Relaxed structures from a DFT study of the Σ3 (55-7)/(-1-13)[1-10] asymmetric tilt grain boundary in diamond-cubic Si

They can include metastable forms and reference structures, such as a clean host or a free molecule. Learned potentials proposed many of the starting structures, and made any amorphous part.

One form of the boundary (Si118), relaxed in r2SCAN:
118
Lattice="3.8497 0 0.0002 -1.9248 19.1518 -0.0065 1.4728 -6.4331 33.0396" pbc="T T T"
Si 2.909 8.403 0.178
Si 0.929 14.065 0.237
Si 0.941 11.758 0.738
Si -0.97 17.297 0.811
Si -0.996 14.986 1.228
Si 2.867 1.465 1.512
Si 0.952 18.288 1.743
Si 1.005 4.683 2.095
Si 2.934 8.023 2.499
Si 0.937 2.346 2.564
Si 2.939 5.698 2.999
Si 0.951 11.386 3.069
Si 1.013 9.064 3.37
Si -1.005 14.589 3.549
Si 0.929 17.88 4.037
Si -0.979 12.303 4.089
Si 0.915 15.587 4.436
Si 0.896 1.905 4.934
Si 0.926 -0.527 5.187
Si 2.958 5.339 5.329
Si 1.071 8.793 5.671
Si 2.81 2.978 5.827
Si 1.059 6.46 6.123
Si -0.96 12.117 6.477
Si 3.013 9.681 6.762
Si 0.897 15.633 6.778
Si -1.044 17.048 7.119
Si 0.941 13.244 7.372
Si 2.558 2.662 8.167
Si 1.451 6.828 8.386
Si -0.582 8.25 8.71
Si 0.642 1.511 9.001
Si 0.731 -0.924 9.197
Si 2.339 4.805 9.349
Si 0.831 12.925 9.732
Si 2.655 -1.646 10.412
Si 2.755 11.738 10.552
Si 0.456 4.701 10.707
Si 2.828 9.309 10.797
Si 0.765 15.104 10.964
Si 0.57 2.415 11.173
Si 0.864 8.569 12.032
Si 2.514 1.82 12.337
Si -1.16 14.795 12.298
Si 0.695 6.187 12.525
Si 2.602 -0.527 12.558
Si 2.717 12.509 12.76
Si 0.684 -0.975 13.831
Si 2.624 5.55 13.778
Si 0.791 11.872 13.938
Si 0.823 9.538 14.202
Si 2.603 3.197 14.266
Si -1.198 15.906 14.337
Si 2.736 8.942 15.435
Si 0.678 2.649 15.518
Si 0.732 15.303 15.532
Si 0.705 0.304 15.816
Si 2.661 6.633 15.889
Si 0.767 12.996 16.001
Si 2.632 -0.288 17.036
Si 0.738 6.074 17.148
Si 2.694 12.404 17.221
Si 2.667 -2.595 17.505
Si 2.721 10.058 17.52
Si 0.663 3.765 17.603
Si 4.597 -3.199 18.7
Si 2.576 3.17 18.836
Si 0.796 9.51 18.771
Si 2.608 0.836 19.099
Si 2.715 13.682 19.207
Si 0.775 7.157 19.26
Si 0.682 0.199 20.277
Si 2.704 6.52 20.512
Si 0.797 13.234 20.48
Si 4.56 -2.087 20.739
Si 0.885 10.887 20.7
Si 2.535 4.139 21.006
Si 2.829 10.293 21.864
Si 2.634 -2.396 22.074
Si 0.571 3.399 22.24
Si 2.943 8.007 22.331
Si 0.644 0.97 22.486
Si 0.744 14.353 22.626
Si 2.568 -0.217 23.306
Si 1.061 7.903 23.689
Si 2.668 13.632 23.841
Si 2.758 11.196 24.036
Si 3.981 4.457 24.328
Si 1.949 5.88 24.651
Si 0.841 10.046 24.87
Si 2.458 -0.536 25.665
Si 4.443 -4.34 25.919
Si 2.502 -2.925 26.259
Si 0.386 3.027 26.275
Si 4.359 0.591 26.56
Si 2.34 6.247 26.914
Si 0.589 9.73 27.21
Si 2.328 3.915 27.366
Si 0.441 7.369 27.709
Si 2.473 13.235 27.851
Si 2.504 10.803 28.104
Si 2.484 -2.879 28.602
Si 4.378 0.405 28.948
Si 2.47 -5.172 29
Si 4.404 -1.882 29.489
Si 2.386 3.643 29.668
Si 2.448 1.322 29.968
Si 0.46 7.01 30.038
Si 0.465 4.685 30.538
Si 2.462 10.362 30.473
Si 2.395 8.024 30.942
Si 2.447 -5.581 31.295
Si 0.532 11.243 31.526
Si 4.395 -2.278 31.81
Si 4.369 -4.589 32.227
Si 2.458 0.949 32.299
Si 2.471 -1.357 32.8
Si 0.49 4.304 32.86

One form of the boundary (Si114), relaxed in r2SCAN:
114
Lattice="3.8497 0 -0.0001 -1.9248 19.1518 -0.0057 1.647 -0.1668 31.8066" pbc="T T T"
Si 1.904 4.47 0.3
Si 1.932 18.01 0.267
Si 1.914 2.133 0.654
Si -0.018 7.784 0.844
Si -0.02 5.466 1.205
Si 1.946 10.974 1.522
Si 1.908 8.636 1.937
Si 0.028 14.297 2.006
Si 0.027 11.972 2.481
Si 1.926 17.651 2.581
Si 1.954 15.328 2.87
Si 1.905 1.738 2.967
Si -0.026 5.045 3.494
Si -0.003 18.613 3.546
Si -0.023 2.74 3.84
Si 1.89 8.192 4.325
Si 1.897 5.766 4.652
Si 0.039 11.636 4.847
Si -0.037 9.252 5.243
Si 1.976 15.069 5.158
Si 1.979 12.736 5.708
Si -0.001 18.443 5.918
Si 3.813 2.749 6.175
Si 0.057 16.03 6.173
Si 1.881 4.129 6.548
Si 3.836 0.401 6.807
Si -0.027 8.693 7.553
Si 2.135 13.357 7.971
Si 0.179 14.717 8.149
Si 1.858 7.549 8.367
Si 1.823 5.205 8.659
Si 3.772 0.129 9.165
Si 0.394 10.358 9.217
Si 2.266 11.666 9.567
Si 3.723 4.596 9.91
Si -0.076 18.117 9.971
Si -0.022 15.729 10.251
Si 1.416 8.565 10.437
Si 3.729 2.248 10.454
Si 1.894 14.963 11.442
Si 3.395 8.108 11.69
Si 1.797 1.968 11.784
Si 1.912 12.562 11.77
Si 3.544 5.786 12.039
Si -0.104 18.838 12.175
Si -0.04 11.858 13.021
Si 1.636 5.37 13.333
Si 1.82 18.198 13.318
Si -0.168 9.508 13.581
Si 1.859 15.874 13.602
Si 1.709 3.109 13.805
Si -0.069 15.238 14.793
Si 1.762 8.953 14.855
Si 3.642 2.531 14.997
Si -0.052 12.905 15.182
Si 3.707 0.217 15.325
Si 1.705 6.636 15.345
Si 1.866 12.339 16.461
Si -0.136 18.759 16.482
Si 3.623 6.07 16.625
Si -0.071 16.444 16.81
Si 3.64 3.737 17.014
Si 1.81 10.023 16.951
Si 1.862 15.866 18.002
Si 1.712 3.101 18.204
Si 3.74 9.468 18.226
Si 1.752 0.778 18.489
Si 1.935 13.606 18.473
Si 3.611 7.118 18.785
Si 3.675 0.137 19.632
Si 0.027 13.19 19.767
Si 1.659 6.414 20.037
Si 1.774 17.008 20.022
Si 0.176 10.868 20.117
Si 1.678 4.013 20.364
Si 2.155 10.411 21.369
Si -0.158 16.728 21.353
Si 3.593 3.246 21.556
Si 3.648 0.859 21.835
Si -0.152 14.379 21.897
Si 1.306 7.31 22.24
Si 3.177 8.618 22.589
Si -0.2 18.847 22.642
Si 1.748 13.771 23.148
Si 1.714 11.427 23.44
Si 3.392 4.258 23.657
Si 1.437 5.619 23.836
Si 3.598 10.282 24.254
Si -0.265 18.574 25
Si 1.691 14.847 25.258
Si 3.514 2.946 25.633
Si -0.242 16.226 25.631
Si 3.572 0.533 25.889
Si 1.592 6.239 26.098
Si 1.595 3.907 26.649
Si 3.608 9.724 26.564
Si 3.532 7.339 26.959
Si 1.674 13.21 27.155
Si 1.681 10.784 27.482
Si 3.594 16.236 27.967
Si 3.575 0.363 28.261
Si 3.598 13.93 28.313
Si 1.666 17.237 28.84
Si 1.618 3.648 28.936
Si 1.645 1.325 29.226
Si 3.545 7.004 29.325
Si 3.544 4.678 29.8
Si 1.664 10.34 29.869
Si 1.625 8.002 30.284
Si 3.592 13.51 30.602
Si 3.59 11.192 30.963
Si 1.657 16.843 31.152
Si 1.639 0.965 31.539
Si 1.667 14.505 31.507
